Relaxed crystal structures

AsTeSe (C2/m), relaxed in r2SCAN+rVV10:
{"group": "C2/m", "cell": {"a": 11.079, "b": 3.993, "c": 7.98, "beta": 106.28}, "sites": [["As", "4i", 0.1272, 0, 0.3415], ["Te", "4i", 0.373, 0, 0.9167], ["Se", "4i", 0.3496, 0, 0.4028]]}

MoAs23Te24Se24 (P1), relaxed in r2SCAN+rVV10:
{"group": "P1", "cell": {"a": 15.476, "b": 12.267, "c": 11.001, "alpha": 88.94, "beta": 94.26, "gamma": 82.35}, "sites": [["Mo", "1a", 0.1789, 0.3776, 0.2222], ["As", "1a", 0.1738, 0.042, 0.2088], ["As", "1a", 0.1702, 0.7137, 0.2117], ["As", "1a", 0.8265, 0.0747, 0.2874], ["As", "1a", 0.8251, 0.4056, 0.2888], ["As", "1a", 0.8239, 0.7399, 0.2874], ["As", "1a", 0.8294, 0.3198, 0.793], ["As", "1a", 0.8278, 0.6525, 0.7938], ["As", "1a", 0.8287, 0.9867, 0.792], ["As", "1a", 0.1699, 0.2588, 0.6912], ["As", "1a", 0.1712, 0.5833, 0.7127], ["As", "1a", 0.1712, 0.9187, 0.7104], ["As", "1a", 0.3292, 0.0126, 0.5321], ["As", "1a", 0.3341, 0.3567, 0.5311], ["As", "1a", 0.3277, 0.6848, 0.5392], ["As", "1a", 0.6745, 0.1767, 0.9607], ["As", "1a", 0.6747, 0.5092, 0.9637], ["As", "1a", 0.6736, 0.8441, 0.9609], ["As", "1a", 0.6721, 0.2614, 0.4586], ["As", "1a", 0.672, 0.5953, 0.4602], ["As", "1a", 0.6725, 0.9297, 0.4588], ["As", "1a", 0.3257, 0.2207, 0.0322], ["As", "1a", 0.3264, 0.5442, 0.0391], ["As", "1a", 0.3305, 0.8812, 0.0379], ["Te", "1a", 0.0386, 0.0785, 0.6413], ["Te", "1a", 0.0376, 0.4222, 0.6415], ["Te", "1a", 0.0415, 0.7481, 0.6477], ["Te", "1a", 0.9591, 0.1065, 0.8552], ["Te", "1a", 0.9613, 0.4372, 0.859], ["Te", "1a", 0.9584, 0.7726, 0.8591], ["Te", "1a", 0.9551, 0.2396, 0.3554], ["Te", "1a", 0.9536, 0.5751, 0.36], ["Te", "1a", 0.9557, 0.9066, 0.3536], ["Te", "1a", 0.0499, 0.2483, 0.1529], ["Te", "1a", 0.0516, 0.5676, 0.1608], ["Te", "1a", 0.0454, 0.9096, 0.1462], ["Te", "1a", 0.4583, 0.3359, 0.1034], ["Te", "1a", 0.4553, 0.6673, 0.1099], ["Te", "1a", 0.4605, 0.9984, 0.1052], ["Te", "1a", 0.5415, 0.1429, 0.3937], ["Te", "1a", 0.5405, 0.4774, 0.3965], ["Te", "1a", 0.5414, 0.8098, 0.3973], ["Te", "1a", 0.5432, 0.0091, 0.895], ["Te", "1a", 0.5444, 0.3422, 0.8946], ["Te", "1a", 0.5411, 0.6721, 0.9006], ["Te", "1a", 0.4571, 0.1849, 0.6018], ["Te", "1a", 0.4586, 0.5175, 0.6074], ["Te", "1a", 0.4583, 0.8512, 0.6069], ["Se", "1a", 0.2017, 0.0427, -0.0012], ["Se", "1a", 0.203, 0.3745, 0.9989], ["Se", "1a", 0.1998, 0.7067, 0.0026], ["Se", "1a", 0.8001, 0.1062, 0.4964], ["Se", "1a", 0.7984, 0.4382, 0.4973], ["Se", "1a", 0.7998, 0.7731, 0.4966], ["Se", "1a", 0.8033, 0.2871, 1.001], ["Se", "1a", 0.8021, 0.6219, 1.0023], ["Se", "1a", 0.8016, 0.9549, 1], ["Se", "1a", 0.1973, 0.2526, 0.4769], ["Se", "1a", 0.1997, 0.5722, 0.5019], ["Se", "1a", 0.2002, 0.9, 0.5002], ["Se", "1a", 0.2967, 0.0381, 0.739], ["Se", "1a", 0.2988, 0.3662, 0.7388], ["Se", "1a", 0.2996, 0.6987, 0.749], ["Se", "1a", 0.7009, 0.1427, 0.7526], ["Se", "1a", 0.7012, 0.4768, 0.7552], ["Se", "1a", 0.6996, 0.8066, 0.7534], ["Se", "1a", 0.6972, 0.2945, 0.25], ["Se", "1a", 0.6959, 0.6286, 0.2512], ["Se", "1a", 0.6972, 0.9618, 0.2502], ["Se", "1a", 0.2984, 0.2062, 0.2442], ["Se", "1a", 0.2942, 0.5217, 0.2495], ["Se", "1a", 0.3016, 0.8684, 0.2472]]}

MoAs23Te24Se23Br (P1), relaxed in r2SCAN+rVV10:
{"group": "P1", "cell": {"a": 15.427, "b": 12.304, "c": 11.143, "alpha": 87.8, "beta": 93.96, "gamma": 81.71}, "sites": [["Mo", "1a", 0.181, 0.3754, 0.2174], ["As", "1a", 0.1716, 0.0441, 0.2107], ["As", "1a", 0.1697, 0.7118, 0.2165], ["As", "1a", 0.8257, 0.0693, 0.2869], ["As", "1a", 0.8255, 0.3996, 0.2892], ["As", "1a", 0.8257, 0.7348, 0.2916], ["As", "1a", 0.8305, 0.3276, 0.7927], ["As", "1a", 0.8299, 0.6568, 0.7956], ["As", "1a", 0.8299, 0.9916, 0.7944], ["As", "1a", 0.1725, 0.2472, 0.7391], ["As", "1a", 0.174, 0.5791, 0.7124], ["As", "1a", 0.1704, 0.9143, 0.7102], ["As", "1a", 0.3246, 0.0215, 0.531], ["As", "1a", 0.3133, 0.3679, 0.5166], ["As", "1a", 0.3311, 0.6917, 0.544], ["As", "1a", 0.6759, 0.1836, 0.9576], ["As", "1a", 0.6749, 0.5147, 0.9605], ["As", "1a", 0.6758, 0.8486, 0.9609], ["As", "1a", 0.6697, 0.2568, 0.4546], ["As", "1a", 0.6714, 0.5882, 0.4565], ["As", "1a", 0.6713, 0.9259, 0.4558], ["As", "1a", 0.3491, 0.1902, 0.0356], ["As", "1a", 0.3315, 0.552, 0.0437], ["As", "1a", 0.3226, 0.8756, 0.0442], ["Te", "1a", 0.0397, 0.0785, 0.646], ["Te", "1a", 0.0488, 0.406, 0.6445], ["Te", "1a", 0.0417, 0.7449, 0.6519], ["Te", "1a", 0.96, 0.1082, 0.8564], ["Te", "1a", 0.9608, 0.442, 0.8536], ["Te", "1a", 0.9607, 0.7717, 0.862], ["Te", "1a", 0.9567, 0.2316, 0.3523], ["Te", "1a", 0.9561, 0.5703, 0.3666], ["Te", "1a", 0.9559, 0.9022, 0.3569], ["Te", "1a", 0.0501, 0.2484, 0.15], ["Te", "1a", 0.0512, 0.5671, 0.1669], ["Te", "1a", 0.0447, 0.9113, 0.1511], ["Te", "1a", 0.4635, 0.326, 0.0997], ["Te", "1a", 0.4625, 0.6626, 0.1134], ["Te", "1a", 0.4584, 1.0024, 0.0997], ["Te", "1a", 0.5389, 0.1413, 0.3902], ["Te", "1a", 0.5372, 0.4773, 0.4008], ["Te", "1a", 0.5405, 0.8098, 0.3966], ["Te", "1a", 0.5443, 0.0154, 0.8902], ["Te", "1a", 0.5439, 0.3472, 0.8899], ["Te", "1a", 0.5408, 0.6796, 0.9005], ["Te", "1a", 0.4447, 0.1911, 0.5873], ["Te", "1a", 0.4629, 0.5274, 0.6118], ["Te", "1a", 0.4568, 0.8622, 0.6018], ["Se", "1a", 0.201, 0.0394, 1.0024], ["Br", "1a", 0.1922, 0.3963, 0.9872], ["Se", "1a", 0.2034, 0.7146, 0.0097], ["Se", "1a", 0.7991, 0.1011, 0.4925], ["Se", "1a", 0.7983, 0.43, 0.4949], ["Se", "1a", 0.7992, 0.7681, 0.4966], ["Se", "1a", 0.8033, 0.2901, -0.0018], ["Se", "1a", 0.8019, 0.6237, 0.0011], ["Se", "1a", 0.8025, 0.9563, 0.0001], ["Se", "1a", 0.1802, 0.3002, 0.439], ["Se", "1a", 0.2019, 0.5821, 0.5043], ["Se", "1a", 0.1962, 0.903, 0.5023], ["Se", "1a", 0.2974, 0.0315, 0.7392], ["Se", "1a", 0.2959, 0.3519, 0.731], ["Se", "1a", 0.302, 0.6946, 0.7519], ["Se", "1a", 0.701, 0.1466, 0.7529], ["Se", "1a", 0.7022, 0.4851, 0.755], ["Se", "1a", 0.6997, 0.8151, 0.7556], ["Se", "1a", 0.697, 0.2951, 0.2493], ["Se", "1a", 0.6973, 0.6274, 0.2514], ["Se", "1a", 0.6972, 0.9593, 0.2496], ["Se", "1a", 0.3001, 0.202, 0.2353], ["Se", "1a", 0.2949, 0.5196, 0.2481], ["Se", "1a", 0.3019, 0.8663, 0.2526]]}

GeMoAs23Te24Se23 (P1), relaxed in r2SCAN+rVV10:
{"group": "P1", "cell": {"a": 15.479, "b": 12.348, "c": 11.089, "alpha": 89.47, "beta": 94.36, "gamma": 81.66}, "sites": [["Mo", "1a", 0.1774, 0.3828, 0.2102], ["As", "1a", 0.1723, 0.0421, 0.2085], ["As", "1a", 0.1722, 0.7112, 0.2094], ["As", "1a", 0.8271, 0.0707, 0.2898], ["As", "1a", 0.8253, 0.4006, 0.2889], ["As", "1a", 0.8245, 0.7364, 0.2869], ["As", "1a", 0.832, 0.3157, 0.7978], ["As", "1a", 0.8275, 0.6533, 0.7949], ["As", "1a", 0.8282, 0.9869, 0.7953], ["As", "1a", 0.1746, 0.2873, 0.6531], ["As", "1a", 0.1743, 0.5915, 0.7091], ["As", "1a", 0.1651, 0.9216, 0.7115], ["As", "1a", 0.3139, 0.0185, 0.5299], ["As", "1a", 0.3547, 0.3723, 0.53], ["As", "1a", 0.3552, 0.6946, 0.5577], ["As", "1a", 0.6731, 0.1806, 0.961], ["As", "1a", 0.6742, 0.5122, 0.9604], ["As", "1a", 0.6733, 0.8482, 0.9595], ["As", "1a", 0.6728, 0.2597, 0.4606], ["As", "1a", 0.6746, 0.5943, 0.4567], ["As", "1a", 0.6753, 0.9289, 0.4592], ["As", "1a", 0.3242, 0.2201, 0.0298], ["As", "1a", 0.3259, 0.5433, 0.0318], ["As", "1a", 0.3309, 0.88, 0.0414], ["Te", "1a", 0.0324, 0.0783, 0.6442], ["Te", "1a", 0.0362, 0.4371, 0.6515], ["Te", "1a", 0.0396, 0.7529, 0.6484], ["Te", "1a", 0.959, 0.1019, 0.86], ["Te", "1a", 0.9628, 0.4282, 0.8687], ["Te", "1a", 0.9588, 0.7698, 0.8605], ["Te", "1a", 0.9575, 0.2381, 0.3551], ["Te", "1a", 0.9539, 0.5715, 0.3554], ["Te", "1a", 0.9574, 0.9048, 0.3526], ["Te", "1a", 0.0501, 0.2502, 0.1523], ["Te", "1a", 0.0496, 0.5731, 0.156], ["Te", "1a", 0.0449, 0.9139, 0.1466], ["Te", "1a", 0.4566, 0.3344, 0.101], ["Te", "1a", 0.455, 0.6603, 0.1125], ["Te", "1a", 0.4619, 0.9936, 0.1051], ["Te", "1a", 0.5423, 0.1452, 0.3917], ["Te", "1a", 0.5402, 0.4831, 0.411], ["Te", "1a", 0.5432, 0.8124, 0.3922], ["Te", "1a", 0.5417, 0.0124, 0.8953], ["Te", "1a", 0.5425, 0.3441, 0.8939], ["Te", "1a", 0.5382, 0.6771, 0.9048], ["Te", "1a", 0.4511, 0.182, 0.5934], ["Te", "1a", 0.4973, 0.5571, 0.6363], ["Te", "1a", 0.4523, 0.8635, 0.5958], ["Se", "1a", 0.2024, 0.0406, 1.0013], ["Se", "1a", 0.203, 0.3717, 0.9846], ["Se", "1a", 0.1992, 0.7063, 0.0012], ["Se", "1a", 0.8005, 0.105, 0.4969], ["Se", "1a", 0.8007, 0.4391, 0.4956], ["Se", "1a", 0.8021, 0.7745, 0.4949], ["Se", "1a", 0.8014, 0.2873, 0.0029], ["Se", "1a", 0.7995, 0.6251, 0.0007], ["Se", "1a", 0.8006, 0.9532, 0.0007], ["Ge", "1a", 0.1974, 0.3726, 0.4507], ["Se", "1a", 0.1916, 0.5741, 0.4968], ["Se", "1a", 0.1938, 0.8998, 0.5023], ["Se", "1a", 0.293, 0.0365, 0.739], ["Se", "1a", 0.3009, 0.3762, 0.73], ["Se", "1a", 0.3, 0.7042, 0.7525], ["Se", "1a", 0.7001, 0.1415, 0.7554], ["Se", "1a", 0.705, 0.4738, 0.7558], ["Se", "1a", 0.699, 0.8055, 0.7537], ["Se", "1a", 0.6962, 0.2944, 0.2538], ["Se", "1a", 0.697, 0.6298, 0.2494], ["Se", "1a", 0.6981, 0.9616, 0.252], ["Se", "1a", 0.298, 0.2134, 0.2405], ["Se", "1a", 0.2922, 0.5244, 0.2399], ["Se", "1a", 0.3016, 0.8685, 0.2486]]}

TcAs23Te24Se24 (P1), relaxed in r2SCAN+rVV10:
{"group": "P1", "cell": {"a": 15.459, "b": 12.258, "c": 10.995, "alpha": 88.6, "beta": 94.31, "gamma": 82.39}, "sites": [["Tc", "1a", 0.1789, 0.3711, 0.2196], ["As", "1a", 0.1756, 0.0348, 0.2061], ["As", "1a", 0.1686, 0.7042, 0.2111], ["As", "1a", 0.8255, 0.0759, 0.2864], ["As", "1a", 0.8251, 0.4077, 0.2896], ["As", "1a", 0.8236, 0.741, 0.287], ["As", "1a", 0.8304, 0.32, 0.7935], ["As", "1a", 0.8281, 0.6527, 0.7947], ["As", "1a", 0.8292, 0.987, 0.7922], ["As", "1a", 0.1685, 0.2597, 0.684], ["As", "1a", 0.1709, 0.5832, 0.713], ["As", "1a", 0.1713, 0.9191, 0.7089], ["As", "1a", 0.3293, 0.0136, 0.5297], ["As", "1a", 0.3334, 0.3591, 0.5288], ["As", "1a", 0.3278, 0.6858, 0.5403], ["As", "1a", 0.6756, 0.1768, 0.9611], ["As", "1a", 0.6756, 0.5087, 0.9652], ["As", "1a", 0.6741, 0.8445, 0.9617], ["As", "1a", 0.6712, 0.262, 0.4574], ["As", "1a", 0.6711, 0.5951, 0.46], ["As", "1a", 0.6718, 0.93, 0.4582], ["As", "1a", 0.3282, 0.2141, 0.0223], ["As", "1a", 0.3255, 0.5391, 0.0394], ["As", "1a", 0.3314, 0.8763, 0.0362], ["Te", "1a", 0.0375, 0.0778, 0.6391], ["Te", "1a", 0.0367, 0.4241, 0.6391], ["Te", "1a", 0.0411, 0.7484, 0.6479], ["Te", "1a", 0.9599, 0.1066, 0.8543], ["Te", "1a", 0.9631, 0.4362, 0.8588], ["Te", "1a", 0.9591, 0.772, 0.86], ["Te", "1a", 0.9552, 0.241, 0.3552], ["Te", "1a", 0.9536, 0.5775, 0.3619], ["Te", "1a", 0.9552, 0.9075, 0.3535], ["Te", "1a", 0.0505, 0.2488, 0.1533], ["Te", "1a", 0.0553, 0.5532, 0.1647], ["Te", "1a", 0.0451, 0.9047, 0.1462], ["Te", "1a", 0.4579, 0.33, 0.1005], ["Te", "1a", 0.4546, 0.6623, 0.1108], ["Te", "1a", 0.4618, 0.9913, 0.1068], ["Te", "1a", 0.5402, 0.143, 0.3923], ["Te", "1a", 0.5391, 0.4774, 0.397], ["Te", "1a", 0.5409, 0.8093, 0.398], ["Te", "1a", 0.5434, 0.0095, 0.8963], ["Te", "1a", 0.5459, 0.3427, 0.8939], ["Te", "1a", 0.5411, 0.6716, 0.902], ["Te", "1a", 0.4559, 0.1856, 0.6001], ["Te", "1a", 0.459, 0.5185, 0.6089], ["Te", "1a", 0.4585, 0.8532, 0.6076], ["Se", "1a", 0.2025, 0.0384, 0.9957], ["Se", "1a", 0.2044, 0.3672, 1.0035], ["Se", "1a", 0.1995, 0.7025, 0.0023], ["Se", "1a", 0.7994, 0.1062, 0.4955], ["Se", "1a", 0.7969, 0.4366, 0.4979], ["Se", "1a", 0.799, 0.7728, 0.4962], ["Se", "1a", 0.8048, 0.2865, 0.0017], ["Se", "1a", 0.8031, 0.6214, 0.0035], ["Se", "1a", 0.8023, 0.9544, 0.0005], ["Se", "1a", 0.1972, 0.2585, 0.4673], ["Se", "1a", 0.2001, 0.5736, 0.5024], ["Se", "1a", 0.2001, 0.9, 0.4988], ["Se", "1a", 0.2962, 0.0392, 0.7362], ["Se", "1a", 0.2975, 0.3649, 0.7366], ["Se", "1a", 0.2996, 0.6985, 0.7502], ["Se", "1a", 0.7015, 0.1431, 0.7529], ["Se", "1a", 0.7019, 0.4777, 0.7564], ["Se", "1a", 0.6996, 0.8065, 0.7542], ["Se", "1a", 0.6965, 0.2965, 0.249], ["Se", "1a", 0.6951, 0.6297, 0.251], ["Se", "1a", 0.6962, 0.9637, 0.2494], ["Se", "1a", 0.2959, 0.2076, 0.2356], ["Se", "1a", 0.2916, 0.5141, 0.2493], ["Se", "1a", 0.3015, 0.8658, 0.2461]]}

TcAs23Te24Se23Br (P1), relaxed in r2SCAN+rVV10:
{"group": "P1", "cell": {"a": 15.416, "b": 12.272, "c": 11.132, "alpha": 87.89, "beta": 94.14, "gamma": 81.68}, "sites": [["Tc", "1a", 0.1801, 0.369, 0.2154], ["As", "1a", 0.1698, 0.0376, 0.209], ["As", "1a", 0.1711, 0.7009, 0.2129], ["As", "1a", 0.8259, 0.0702, 0.2876], ["As", "1a", 0.8257, 0.3993, 0.29], ["As", "1a", 0.8249, 0.7351, 0.2899], ["As", "1a", 0.8299, 0.3254, 0.793], ["As", "1a", 0.8291, 0.655, 0.7949], ["As", "1a", 0.8296, 0.9901, 0.7946], ["As", "1a", 0.1708, 0.2466, 0.7349], ["As", "1a", 0.1744, 0.579, 0.7107], ["As", "1a", 0.17, 0.9138, 0.7089], ["As", "1a", 0.3241, 0.0222, 0.53], ["As", "1a", 0.3123, 0.37, 0.5127], ["As", "1a", 0.3315, 0.6927, 0.5424], ["As", "1a", 0.6757, 0.1821, 0.9583], ["As", "1a", 0.6743, 0.5132, 0.9609], ["As", "1a", 0.6753, 0.8473, 0.9607], ["As", "1a", 0.669, 0.2569, 0.4545], ["As", "1a", 0.6704, 0.589, 0.4554], ["As", "1a", 0.6706, 0.9264, 0.4544], ["As", "1a", 0.3467, 0.1896, 0.0319], ["As", "1a", 0.3313, 0.5468, 0.0349], ["As", "1a", 0.3216, 0.872, 0.0418], ["Te", "1a", 0.0385, 0.0785, 0.6453], ["Te", "1a", 0.0465, 0.4075, 0.6441], ["Te", "1a", 0.0411, 0.7452, 0.6509], ["Te", "1a", 0.9599, 0.1073, 0.8568], ["Te", "1a", 0.9606, 0.4404, 0.8542], ["Te", "1a", 0.9604, 0.7701, 0.8616], ["Te", "1a", 0.9561, 0.2309, 0.3546], ["Te", "1a", 0.9569, 0.5698, 0.3648], ["Te", "1a", 0.9558, 0.902, 0.3566], ["Te", "1a", 0.0526, 0.252, 0.1538], ["Te", "1a", 0.0522, 0.5578, 0.1647], ["Te", "1a", 0.0428, 0.9088, 0.1499], ["Te", "1a", 0.4616, 0.3259, 0.0974], ["Te", "1a", 0.4603, 0.6589, 0.1135], ["Te", "1a", 0.4567, 1.0017, 0.0985], ["Te", "1a", 0.5386, 0.1402, 0.3887], ["Te", "1a", 0.536, 0.4768, 0.4004], ["Te", "1a", 0.5391, 0.8101, 0.3943], ["Te", "1a", 0.5434, 0.0152, 0.8899], ["Te", "1a", 0.544, 0.3468, 0.889], ["Te", "1a", 0.5398, 0.6789, 0.9017], ["Te", "1a", 0.4438, 0.1915, 0.5851], ["Te", "1a", 0.4639, 0.5295, 0.6123], ["Te", "1a", 0.4564, 0.8623, 0.6003], ["Se", "1a", 0.1998, 0.037, 1.0006], ["Br", "1a", 0.1942, 0.3923, 0.9861], ["Se", "1a", 0.2028, 0.7115, 0.0056], ["Se", "1a", 0.7978, 0.0995, 0.4932], ["Se", "1a", 0.7973, 0.4306, 0.4953], ["Se", "1a", 0.799, 0.7667, 0.4956], ["Se", "1a", 0.8035, 0.289, -0.001], ["Se", "1a", 0.8019, 0.623, 0.001], ["Se", "1a", 0.8023, 0.9553, 0.0004], ["Se", "1a", 0.1787, 0.3054, 0.4295], ["Se", "1a", 0.202, 0.5816, 0.5025], ["Se", "1a", 0.1953, 0.9024, 0.5008], ["Se", "1a", 0.2967, 0.0324, 0.7381], ["Se", "1a", 0.2948, 0.352, 0.7268], ["Se", "1a", 0.3021, 0.6955, 0.7503], ["Se", "1a", 0.7005, 0.1458, 0.7531], ["Se", "1a", 0.7014, 0.4839, 0.7551], ["Se", "1a", 0.6987, 0.8138, 0.7551], ["Se", "1a", 0.6964, 0.2949, 0.2491], ["Se", "1a", 0.6963, 0.6276, 0.2499], ["Se", "1a", 0.6967, 0.9588, 0.2483], ["Se", "1a", 0.299, 0.2035, 0.2327], ["Se", "1a", 0.2905, 0.5124, 0.24], ["Se", "1a", 0.3007, 0.8641, 0.2506]]}

TcSbAs23Te23Se24 (P1), relaxed in r2SCAN+rVV10:
{"group": "P1", "cell": {"a": 15.432, "b": 12.257, "c": 11.06, "alpha": 89.34, "beta": 94.23, "gamma": 82.36}, "sites": [["Tc", "1a", 0.1744, 0.3815, 0.1946], ["As", "1a", 0.1754, 0.0384, 0.2092], ["As", "1a", 0.1582, 0.7069, 0.2105], ["As", "1a", 0.8264, 0.0748, 0.2875], ["As", "1a", 0.8287, 0.4077, 0.2935], ["As", "1a", 0.8275, 0.7364, 0.2902], ["As", "1a", 0.8291, 0.3206, 0.793], ["As", "1a", 0.8273, 0.653, 0.7938], ["As", "1a", 0.8288, 0.9872, 0.7913], ["As", "1a", 0.1715, 0.2492, 0.7012], ["As", "1a", 0.1705, 0.5776, 0.7114], ["As", "1a", 0.171, 0.9127, 0.7092], ["As", "1a", 0.3299, 0.0116, 0.5361], ["As", "1a", 0.3307, 0.349, 0.5319], ["As", "1a", 0.3274, 0.6797, 0.539], ["As", "1a", 0.675, 0.1786, 0.9595], ["As", "1a", 0.674, 0.5106, 0.9634], ["As", "1a", 0.6745, 0.846, 0.9614], ["As", "1a", 0.6719, 0.2625, 0.4563], ["As", "1a", 0.6719, 0.5943, 0.4599], ["As", "1a", 0.6734, 0.9294, 0.4575], ["As", "1a", 0.3338, 0.2112, 0.0383], ["As", "1a", 0.3235, 0.5527, 0.0378], ["As", "1a", 0.3278, 0.882, 0.0377], ["Te", "1a", 0.0396, 0.076, 0.6425], ["Te", "1a", 0.0396, 0.4136, 0.6414], ["Te", "1a", 0.0408, 0.7433, 0.6465], ["Te", "1a", 0.9593, 0.1071, 0.855], ["Te", "1a", 0.9617, 0.4386, 0.8566], ["Te", "1a", 0.959, 0.7724, 0.8578], ["Te", "1a", 0.9586, 0.241, 0.3549], ["Te", "1a", 0.9585, 0.5736, 0.3577], ["Te", "1a", 0.9562, 0.9067, 0.355], ["Te", "1a", 0.0456, 0.2544, 0.1477], ["Sb", "1a", 0.047, 0.5629, 0.1462], ["Te", "1a", 0.0446, 0.9063, 0.1473], ["Te", "1a", 0.4605, 0.335, 0.1043], ["Te", "1a", 0.455, 0.669, 0.1119], ["Te", "1a", 0.4588, 1.0032, 0.1009], ["Te", "1a", 0.5407, 0.1421, 0.3923], ["Te", "1a", 0.5392, 0.4771, 0.3958], ["Te", "1a", 0.5422, 0.8095, 0.3957], ["Te", "1a", 0.5443, 0.0106, 0.8924], ["Te", "1a", 0.5436, 0.3419, 0.8945], ["Te", "1a", 0.5397, 0.6737, 0.902], ["Te", "1a", 0.4577, 0.181, 0.6014], ["Te", "1a", 0.4584, 0.5136, 0.6071], ["Te", "1a", 0.4594, 0.8482, 0.6054], ["Se", "1a", 0.2007, 0.0424, 0.999], ["Se", "1a", 0.2017, 0.3711, -0.0112], ["Se", "1a", 0.1996, 0.7113, 0.0045], ["Se", "1a", 0.8012, 0.1079, 0.4954], ["Se", "1a", 0.7974, 0.4366, 0.4999], ["Se", "1a", 0.8002, 0.7734, 0.497], ["Se", "1a", 0.803, 0.2901, 0.0001], ["Se", "1a", 0.8014, 0.6235, 0.0013], ["Se", "1a", 0.8023, 0.9564, -0.0012], ["Se", "1a", 0.1985, 0.2394, 0.4902], ["Se", "1a", 0.2, 0.5658, 0.502], ["Se", "1a", 0.2007, 0.8951, 0.5007], ["Se", "1a", 0.2984, 0.0312, 0.7434], ["Se", "1a", 0.3004, 0.3616, 0.7402], ["Se", "1a", 0.2987, 0.6953, 0.7477], ["Se", "1a", 0.7015, 0.1432, 0.7523], ["Se", "1a", 0.7, 0.4773, 0.7557], ["Se", "1a", 0.6988, 0.8073, 0.7543], ["Se", "1a", 0.699, 0.2935, 0.25], ["Se", "1a", 0.6981, 0.6252, 0.2527], ["Se", "1a", 0.698, 0.9616, 0.2501], ["Se", "1a", 0.2927, 0.2118, 0.2437], ["Se", "1a", 0.2872, 0.5178, 0.2422], ["Se", "1a", 0.3033, 0.8815, 0.2482]]}
